Relaxed surfaces of Te3Ni4Cu2O12 (P21212)

Miller indices refer to the conventional cell with roughly a = 11.7 Å, b = 5.2 Å, c = 9.1 Å. A slab's termination, or an adsorbate's site, needn't be the most stable one. Unless it was free, the lattice is the bulk crystal's, which may come from another functional.

A (100) slab (4 Cu, 8 Ni, 24 O and 6 Te atoms), relaxed in r2SCAN:
42
Lattice="5.1713 0 0 0 8.9173 0 0 0 25.7552" pbc="T T F"
O 3.267 2.424 7.271
Te 2.242 3.947 7.582
Cu 3.532 0.824 8.028
O 3.392 4.928 8.702
O 0.888 3.372 8.767
O 0.86 6.421 8.939
O 3.588 8.064 8.891
O 0.92 0.346 9.055
Ni 5.134 4.824 9.849
Ni 0.117 1.918 9.953
Ni 2.576 6.271 9.951
Te 0.032 7.804 9.952
Ni 2.586 0.402 10.186
O 4.241 3.335 10.874
O 4.311 6.412 10.917
O 4.394 0.386 11.057
O 1.718 4.798 11.075
O 1.65 7.787 11.119
O 1.739 1.913 11.152
Te 2.654 3.387 11.901
Cu 4.321 0.653 12.867
Cu 1.735 8.265 12.888
Te 0.068 5.53 13.854
O 4.235 1.131 14.636
O 4.324 7.005 14.604
O 4.304 4.119 14.68
O 1.808 8.531 14.698
O 1.725 2.505 14.838
O 1.656 5.583 14.881
Ni 0 8.516 15.569
Te 2.618 1.114 15.803
Ni 5.162 2.646 15.805
Ni 2.703 6.999 15.802
Ni 2.549 4.094 15.906
O 3.505 8.572 16.7
O 3.446 2.496 16.816
O 1.002 0.854 16.864
O 3.474 5.545 16.989
O 0.807 3.99 17.053
Cu 0.946 8.094 17.728
Te 4.828 4.971 18.173
O 0.681 6.493 18.484

A (100) slab with H2O added as an adsorbate (4 Cu, 2 H, 8 Ni, 25 O and 6 Te atoms), relaxed in r2SCAN with the first 29 atoms held:
45
Lattice="5.1713 0 0 0 8.9173 0 0 0 25.7552" pbc="T T F"
O 3.267 2.424 6.021
Te 2.242 3.947 6.332
Cu 3.532 0.824 6.778
O 0.888 3.372 7.517
O 3.392 4.928 7.452
O 3.588 8.064 7.641
O 0.86 6.421 7.689
O 0.92 0.346 7.805
Ni 5.134 4.824 8.599
Ni 0.117 1.918 8.703
Ni 2.576 6.271 8.701
Te 0.032 7.804 8.702
Ni 2.586 0.402 8.936
O 4.241 3.335 9.624
O 4.311 6.412 9.667
O 4.394 0.386 9.807
O 1.718 4.798 9.825
O 1.739 1.913 9.902
O 1.65 7.787 9.869
Te 2.654 3.387 10.651
Cu 4.321 0.653 11.617
Cu 1.735 8.265 11.638
Te 0.068 5.53 12.604
O 4.235 1.131 13.386
O 4.304 4.119 13.43
O 4.324 7.005 13.354
O 1.808 8.531 13.448
O 1.725 2.505 13.588
O 1.656 5.583 13.631
Ni 0.021 8.492 14.375
Te 2.619 1.115 14.536
Ni 5.162 2.635 14.549
Ni 2.695 6.999 14.538
Ni 2.542 4.091 14.65
O 3.506 8.572 15.461
O 1.009 0.854 15.602
O 3.446 2.489 15.564
O 0.796 3.994 15.793
O 3.433 5.539 15.75
Cu 1.01 8.089 16.541
Te 4.787 4.926 16.918
O 0.558 6.484 17.29
H 3.221 8.61 17.327
O 2.546 8.54 18.031
H 2.726 7.704 18.474

A (100) slab with NH3 added as an adsorbate (4 Cu, 3 H, 1 N, 8 Ni, 24 O and 6 Te atoms), relaxed in r2SCAN with the first 29 atoms held:
46
Lattice="5.1713 0 0 0 8.9173 0 0 0 25.7552" pbc="T T F"
O 3.267 2.424 6.021
Te 2.242 3.947 6.332
Cu 3.532 0.824 6.778
O 0.888 3.372 7.517
O 3.392 4.928 7.452
O 3.588 8.064 7.641
O 0.86 6.421 7.689
O 0.92 0.346 7.805
Ni 5.134 4.824 8.599
Ni 0.117 1.918 8.703
Ni 2.576 6.271 8.701
Te 0.032 7.804 8.702
Ni 2.586 0.402 8.936
O 4.241 3.335 9.624
O 4.311 6.412 9.667
O 4.394 0.386 9.807
O 1.718 4.798 9.825
O 1.739 1.913 9.902
O 1.65 7.787 9.869
Te 2.654 3.387 10.651
Cu 4.321 0.653 11.617
Cu 1.735 8.265 11.638
Te 0.068 5.53 12.604
O 4.235 1.131 13.386
O 4.304 4.119 13.43
O 4.324 7.005 13.354
O 1.808 8.531 13.448
O 1.725 2.505 13.588
O 1.656 5.583 13.631
Te 2.606 1.114 14.523
Ni 2.66 6.995 14.545
Ni 0.017 8.465 14.469
Ni 0.013 2.617 14.578
Ni 2.597 4.079 14.622
O 3.447 8.579 15.497
O 0.978 0.98 15.556
O 3.445 2.48 15.575
O 0.863 4.056 15.828
O 3.492 5.559 15.776
O 0.861 7.039 15.874
Te 5.157 5.491 16.633
Cu 1.596 8.299 17.062
H 3.487 0.598 17.823
H 2.199 1.578 17.765
N 2.516 0.678 18.125
H 2.486 0.695 19.136

A (100) slab (4 Cu, 8 Ni, 24 O and 6 Te atoms), relaxed in r2SCAN with the first 29 atoms held:
42
Lattice="5.1713 0 0 0 8.9173 0 0 0 25.7552" pbc="T T F"
O 3.267 2.424 6.021
Te 2.242 3.947 6.332
Cu 3.532 0.824 6.778
O 0.888 3.372 7.517
O 3.392 4.928 7.452
O 3.588 8.064 7.641
O 0.86 6.421 7.689
O 0.92 0.346 7.805
Ni 5.134 4.824 8.599
Ni 0.117 1.918 8.703
Ni 2.576 6.271 8.701
Te 0.032 7.804 8.702
Ni 2.586 0.402 8.936
O 4.241 3.335 9.624
O 4.311 6.412 9.667
O 4.394 0.386 9.807
O 1.718 4.798 9.825
O 1.739 1.913 9.902
O 1.65 7.787 9.869
Te 2.654 3.387 10.651
Cu 4.321 0.653 11.617
Cu 1.735 8.265 11.638
Te 0.068 5.53 12.604
O 4.235 1.131 13.386
O 4.304 4.119 13.43
O 4.324 7.005 13.354
O 1.808 8.531 13.448
O 1.725 2.505 13.588
O 1.656 5.583 13.631
Te 2.619 1.132 14.516
Ni 2.66 6.985 14.544
Ni 0.021 8.447 14.489
Ni 0.014 2.626 14.579
Ni 2.589 4.084 14.627
O 3.431 8.583 15.531
O 0.999 0.973 15.581
O 3.456 2.494 15.553
O 0.848 4.038 15.8
O 3.464 5.548 15.781
O 0.826 6.98 15.874
Te 5.134 5.447 16.635
Cu 1.734 8.421 16.801

A (100) slab with H2O added as an adsorbate (4 Cu, 2 H, 8 Ni, 25 O and 6 Te atoms), relaxed in HSE06+D4 with the first 29 atoms held:
45
Lattice="5.1713 0 0 0 8.9173 0 0 0 25.7552" pbc="T T F"
O 3.267 2.424 6.021
Te 2.242 3.947 6.332
Cu 3.532 0.824 6.778
O 0.888 3.372 7.517
O 3.392 4.928 7.452
O 3.588 8.064 7.641
O 0.86 6.421 7.689
O 0.92 0.346 7.805
Ni 5.134 4.824 8.599
Ni 0.117 1.918 8.703
Ni 2.576 6.271 8.701
Te 0.032 7.804 8.702
Ni 2.586 0.402 8.936
O 4.241 3.335 9.624
O 4.311 6.412 9.667
O 4.394 0.386 9.807
O 1.718 4.798 9.825
O 1.739 1.913 9.902
O 1.65 7.787 9.869
Te 2.654 3.387 10.651
Cu 4.321 0.653 11.617
Cu 1.735 8.265 11.638
Te 0.068 5.53 12.604
O 4.235 1.131 13.386
O 4.304 4.119 13.43
O 4.324 7.005 13.354
O 1.808 8.531 13.448
O 1.725 2.505 13.588
O 1.656 5.583 13.631
Ni 0.014 8.515 14.36
Te 2.614 1.114 14.517
Ni 2.716 6.981 14.54
Ni 5.161 2.632 14.557
Ni 2.535 4.082 14.661
O 3.494 8.593 15.441
O 3.434 2.466 15.548
O 1.018 0.876 15.572
O 0.781 4.006 15.794
O 3.439 5.525 15.752
Cu 0.983 8.15 16.593
Te 4.791 4.938 16.913
O 0.547 6.491 17.245
H 3.229 8.705 17.277
O 2.621 8.641 18.035
H 2.886 7.847 18.504
